Relaxed structures: amorphous Co80Zr13Fe7

A learned potential made each cell by melting and quenching, and DFT then relaxed it at 0 K.

A cell of the glass, with its volume free (80 Co, 7 Fe and 13 Zr atoms), relaxed in r2SCAN:
100
Lattice="10.7457 0 0 0 10.7457 0 0 0 10.7457" pbc="T T T"
Co 2.412 7.777 0.179
Co 7.144 1.187 0.384
Co 5.923 3.19 0.407
Co 1.827 5.123 0.504
Co 3.78 9.828 0.595
Zr 4.305 5.542 0.701
Zr 10.479 7.718 0.669
Co 8.529 10.005 0.708
Co 3.323 2.823 0.824
Co 8.467 3.581 0.837
Co 6.089 9.488 1.35
Co 10.55 5.107 1.43
Co 2.377 0.632 1.498
Fe 4.926 1.147 1.529
Zr 0.554 2.574 1.523
Co 8.479 6.178 1.666
Fe 6.367 7.154 1.781
Co 4.176 7.999 2.018
Co 8.913 1.409 2.207
Co 6.648 4.823 2.17
Co 2.146 9.1 2.181
Fe 2.031 6.733 2.371
Co 6.899 2.487 2.451
Zr 10.494 10.14 2.547
Co 4.683 3.6 2.623
Co 2.521 4.476 2.58
Co 8.186 8.486 2.6
Co 7.011 0.099 2.869
Co 10.388 6.547 3.215
Co 4.279 10.322 3.267
Zr 8.952 4.031 3.434
Co 4.696 5.946 3.363
Zr 2.631 2.137 3.737
Co 5.82 8.463 3.702
Co 0.699 4.034 3.892
Co 5.331 1.797 3.963
Co 7.598 6.439 4.035
Co 10.467 1.474 4.098
Co 2.028 10.405 4.11
Fe 1.125 8.143 4.306
Co 3.457 8.071 4.275
Co 6.339 4.045 4.403
Co 9.441 8.101 4.641
Co 8.624 10.428 4.589
Co 7.976 1.932 4.776
Zr 2.413 5.739 4.948
Co 6.077 10.679 5.011
Co 4.262 3.698 5.304
Co 10.336 5.677 5.382
Co 7.272 8.662 5.411
Fe 0.036 9.98 5.456
Co 3.827 0.839 5.69
Co 10.183 3.051 5.745
Zr 5.582 6.408 5.826
Co 1.266 1.174 5.93
Co 8.006 4.554 5.907
Fe 4.639 9.179 5.984
Co 6.049 2.123 6.161
Co 2.266 9.605 6.316
Fe 1.713 3.522 6.367
Co 8.516 6.846 6.421
Co 0.288 7.694 6.509
Co 7.484 0.253 6.742
Co 9.677 0.894 6.694
Co 3.126 7.459 6.892
Co 9.136 9.229 6.996
Co 8.201 2.58 7.289
Co 6.132 4.166 7.288
Co 3.722 4.969 7.299
Co 1.448 5.884 7.404
Co 4.219 2.614 7.46
Co 5.183 0.207 7.587
Co 2.618 1.045 7.813
Zr 9.923 4.606 7.817
Co 0.395 2.21 7.989
Zr 6.677 8.499 8.055
Co 0.618 10.462 8.082
Co 7.45 5.858 8.302
Co 9.416 7.271 8.593
Co 5.205 6.316 8.656
Co 0.963 8.173 8.687
Co 6.332 1.924 8.774
Zr 3.367 9.368 8.831
Co 7.696 10.665 8.967
Zr 2.294 3.697 9.134
Co 2.98 6.435 9.15
Co 4.967 4.041 9.289
Co 7.719 3.667 9.401
Co 9.593 9.394 9.399
Co 0.614 6.049 9.611
Co 4.145 1.452 9.762
Zr 9.612 1.316 9.936
Co 1.653 1.3 9.996
Co 5.668 10.388 10.006
Co 10.569 3.719 10.136
Co 9.079 5.594 10.236
Co 5.157 7.919 10.421
Co 6.772 5.577 10.597
Co 7.761 7.881 10.571
Co 0.98 9.933 10.706

A cell of the glass, with its volume free (80 Co, 7 Fe and 13 Zr atoms), relaxed in r2SCAN:
100
Lattice="10.7438 0 0 0 10.7438 0 0 0 10.7438" pbc="T T T"
Zr 4.716 4.133 0.06
Co 7.387 4.931 0.186
Co 3.369 1.909 0.615
Co 0.41 6.443 0.56
Co 5.198 6.661 0.645
Fe 7.975 9.727 0.59
Fe 2.816 6.514 0.687
Zr 1.275 0.286 0.804
Co 5.616 9.039 1.21
Zr 1.75 3.957 1.281
Co 3.315 8.709 1.323
Co 5.907 0.63 1.418
Co 10.377 2.383 1.497
Co 7.298 7.063 1.516
Co 0.986 8.36 1.604
Co 7.082 2.959 1.661
Co 8.478 0.992 1.811
Co 9.941 10 1.891
Co 9.518 7.585 1.953
Zr 9.176 4.826 2.132
Co 3.666 0.157 2.242
Co 6.186 5.094 2.268
Co 3.832 5.565 2.573
Co 2.126 1.946 2.938
Co 0.903 6.058 2.943
Zr 4.6 2.724 3.019
Fe 5.047 7.622 3.119
Co 2.606 7.565 3.169
Zr 7.516 9.151 3.2
Co 1.815 9.877 3.268
Co 0.186 0.987 3.454
Co 6.911 1.227 3.536
Co 8.962 2.52 3.516
Co 0.369 3.673 3.637
Co 10.46 8.92 3.816
Co 5.15 10.292 3.821
Co 7.497 6.495 3.876
Co 6.868 3.661 4.161
Co 2.751 4.372 4.183
Co 9.768 6.713 4.276
Co 9.03 0.191 4.37
Co 5.436 5.539 4.456
Co 3.029 0.612 4.732
Co 3.285 8.919 4.959
Co 3.306 6.525 5.152
Co 5.487 1.609 5.338
Co 1.774 2.602 5.294
Co 1.022 5.421 5.311
Co 1.069 7.935 5.4
Co 5.765 8.036 5.379
Zr 9.053 4.374 5.495
Co 6.956 10.387 5.512
Co 7.9 1.928 5.624
Co 10.288 2.025 5.581
Co 4.606 3.712 5.621
Fe 0.56 10.425 5.589
Zr 8.713 8.576 5.986
Co 7.343 6.253 6.241
Co 4.722 10.178 6.202
Co 4.987 5.916 6.684
Co 10.104 6.43 6.716
Co 6.795 3.799 6.816
Co 9.287 0.304 6.895
Co 2.904 4.71 6.899
Zr 3.477 1.78 7.129
Co 2.231 9.776 7.089
Co 3.978 7.981 7.242
Co 1.804 6.777 7.345
Co 0.839 1.429 7.395
Co 0.023 8.618 7.61
Zr 6.619 1.001 7.695
Zr 0.503 4.056 7.655
Co 6.343 8.74 7.689
Co 9.039 2.489 7.99
Co 4.79 3.821 8.127
Co 8.617 7.451 8.34
Co 8.76 4.905 8.402
Co 4.263 10.129 8.401
Zr 6.385 5.979 8.783
Fe 8.451 9.818 8.765
Co 0.149 10.557 8.797
Co 3.802 6.132 8.87
Co 10.721 6.606 8.971
Fe 2.389 0.672 9.206
Co 6.799 3.28 9.24
Co 2.565 3.134 9.304
Zr 2.001 8.467 9.549
Co 4.854 1.641 9.575
Co 1.847 5.345 9.554
Co 4.683 8.16 9.687
Co 0.487 2.211 9.787
Co 6.095 10.109 9.823
Co 7.107 8.033 10.118
Co 7.247 1.221 10.339
Co 10.367 4.462 10.289
Co 9.545 0.619 10.434
Co 10.069 8.752 10.373
Fe 8.754 2.938 10.528
Co 8.906 6.535 10.506
Co 3.967 10.416 10.699

A cell of the glass, with its volume free (80 Co, 7 Fe and 13 Zr atoms), relaxed in r2SCAN:
100
Lattice="10.7582 0 0 0 10.7582 0 0 0 10.7582" pbc="T T T"
Co 2.212 0.258 0.136
Co 3.959 9.551 0.182
Co 9.845 6.284 0.293
Co 8.14 9.603 0.455
Co 1.711 8.67 0.696
Fe 0.507 2.06 0.917
Co 6.742 2.827 0.914
Co 4.622 0.931 1.102
Co 1.447 6.353 1.145
Co 4.366 3.38 1.192
Fe 7.951 7.354 1.218
Co 2.012 3.978 1.43
Co 10.089 8.642 1.414
Co 5.838 9.336 1.547
Co 10.545 4.54 1.679
Co 3.792 5.567 1.732
Co 7.143 0.775 1.751
Co 9.137 2.693 1.876
Fe 9.363 0.231 1.952
Co 8.114 5.003 1.984
Co 5.761 6.929 1.991
Co 0.906 10.642 2.047
Co 2.61 1.728 2.122
Co 3.465 7.768 2.211
Co 3.348 10.13 2.566
Co 5.809 4.625 2.795
Co 9.898 6.763 2.815
Fe 1.202 8.412 2.909
Co 5.334 2.278 2.985
Co 7.828 9.085 2.962
Fe 5.764 0.036 3.436
Co 3.533 3.805 3.367
Co 1.129 3.072 3.515
Zr 1.58 5.724 3.714
Co 5.268 8.435 3.689
Co 10.174 1.51 3.752
Co 10.081 9.587 3.77
Co 9.778 4.426 3.889
Zr 7.565 2.933 4.035
Co 3.471 1.567 4.25
Zr 7.497 6.561 4.16
Co 4.385 5.936 4.268
Fe 1.638 10.724 4.265
Co 8.248 0.229 4.465
Co 2.96 8.243 4.469
Co 4.164 10.177 5.026
Co 0.715 8.322 5.181
Co 4.947 3.371 5.333
Co 5.849 1.235 5.439
Co 10.081 6.451 5.429
Co 6.672 9.494 5.387
Co 2.629 3.84 5.547
Co 1.272 1.943 5.681
Co 10.493 0.18 5.88
Co 9.641 2.475 5.858
Co 0.336 4.279 5.955
Co 6.156 5.189 6.022
Co 8.639 4.726 6.056
Co 2.117 6.62 6.06
Zr 4.884 7.673 6.229
Zr 9.086 8.726 6.364
Co 3.444 1.324 6.492
Co 7.125 3.122 6.732
Co 7.531 6.877 6.845
Zr 2.271 9.799 6.835
Co 3.853 5.275 6.884
Co 5.17 10.378 7.133
Zr 8.009 0.77 7.182
Co 0.738 7.785 7.565
Co 5.402 1.843 7.706
Co 1.611 4.942 7.765
Co 3.233 3.049 7.929
Co 6.723 8.824 7.934
Co 9.299 3.276 8.069
Co 5.372 4.153 8.105
Co 10.587 10.145 8.079
Zr 9.938 5.842 8.21
Co 2.994 7.134 8.219
Co 7.49 5.018 8.261
Zr 0.866 1.831 8.364
Co 5.512 6.556 8.521
Co 4.389 8.886 8.736
Co 3.565 0.623 8.932
Co 8.518 9.645 9.03
Co 7.109 2.866 9.162
Co 8.014 7.266 9.334
Co 1.991 9.161 9.281
Co 1.26 6.737 9.706
Co 10.262 8.254 9.706
Zr 6.116 0.143 9.839
Zr 3.208 4.862 9.836
Co 4.915 2.611 9.898
Co 0.467 4.171 10.099
Zr 8.979 1.494 10.213
Co 6.099 8.116 10.347
Co 2.646 2.4 10.442
Co 8.816 4.176 10.444
Co 0.01 10.351 10.533
Fe 3.842 7.285 10.602
Zr 6.276 5.302 10.708

A cell of the glass, with its volume free (80 Co, 7 Fe and 13 Zr atoms), relaxed in r2SCAN:
100
Lattice="10.7454 0 0 0 10.7454 0 0 0 10.7454" pbc="T T T"
Fe 4.905 7.174 0.058
Co 7.505 7.261 0.218
Co 2.132 3.973 0.336
Co 9.714 8.92 0.35
Co 1.892 1.353 0.501
Zr 4.319 2.333 0.47
Co 1.566 9.841 0.49
Co 6.188 5.156 0.685
Co 9.702 6.648 0.763
Co 6.643 9.221 0.91
Co 8.336 10.689 1.018
Co 10.36 4.417 1.233
Co 1.232 6.058 1.335
Zr 4.212 9.937 1.34
Co 2.866 7.75 1.442
Zr 8.65 2.452 1.618
Co 6.413 0.92 1.892
Zr 3.877 5.31 2.036
Co 8.205 5.259 2.005
Co 0.497 8.138 1.995
Co 0.621 2.459 2.059
Co 6.028 3.302 2.142
Co 5.849 7.294 2.264
Zr 10.6 10.661 2.503
Co 2.969 2.959 2.71
Zr 8.395 8.222 2.865
Co 2.336 0.747 2.981
Co 1.26 4.519 2.991
Co 4.555 1.3 3.072
Co 10.297 6.235 3.132
Co 2.128 9.259 3.204
Co 6.336 5.299 3.336
Co 7.994 0.302 3.494
Co 5.917 9.591 3.495
Co 9.828 3.91 3.63
Co 4.135 8.054 3.64
Co 2.082 6.677 3.678
Co 7.442 2.889 4.041
Co 9.79 1.71 4.288
Co 4.966 3.449 4.258
Co 0.234 8.237 4.304
Co 1.159 2.609 4.482
Fe 8.414 5.639 4.462
Co 6.082 0.996 4.636
Co 2.751 4.407 4.744
Fe 4.538 6.003 4.728
Co 3.78 10.307 4.675
Co 6.625 7.277 4.881
Co 9.592 9.955 4.859
Fe 3.386 1.895 5.127
Co 2.368 8.423 5.379
Co 7.248 9.667 5.419
Co 6.537 4.631 5.625
Co 8.981 7.641 5.647
Zr 0.42 5.471 5.706
Co 8.754 3.638 5.81
Zr 1.086 0.158 5.905
Co 8.383 1.116 5.987
Co 4.791 8.43 6.035
Co 6.325 2.369 6.431
Co 2.935 6.506 6.369
Co 0.393 8.361 6.64
Co 5.303 10.662 6.587
Co 10.441 2.401 6.661
Co 1.833 2.884 6.885
Zr 4.207 4.009 6.897
Co 5.613 6.359 6.913
Co 8.064 5.701 7.037
Fe 9.064 9.646 7.109
Co 7.181 8.129 7.181
Co 3.436 1.051 7.318
Co 2.854 9.37 7.51
Co 7.176 0.376 7.887
Co 8.257 2.769 7.938
Co 10.143 4.556 7.85
Co 9.805 0.779 8.168
Co 6.386 4.204 8.209
Co 1.519 7.131 8.233
Co 2.039 4.79 8.366
Co 3.964 6.785 8.436
Co 5.343 1.931 8.603
Zr 9.402 7.308 8.63
Co 1.566 0.667 8.801
Fe 0.322 9.472 8.787
Co 6.532 6.457 9.04
Zr 5.542 9.083 8.956
Co 2.908 2.679 9.075
Co 8.294 9.762 9.446
Co 3.731 0.201 9.584
Zr 0.185 2.789 9.646
Fe 4.515 4.72 9.654
Co 2.971 8.625 9.756
Co 8.276 1.494 9.858
Co 0.346 5.47 9.861
Zr 8.412 4.706 9.954
Co 6.211 0.453 10.336
Co 2.698 6.191 10.273
Co 6.573 3 10.354
Co 0.895 7.743 10.413
Co 10.347 0.407 10.537
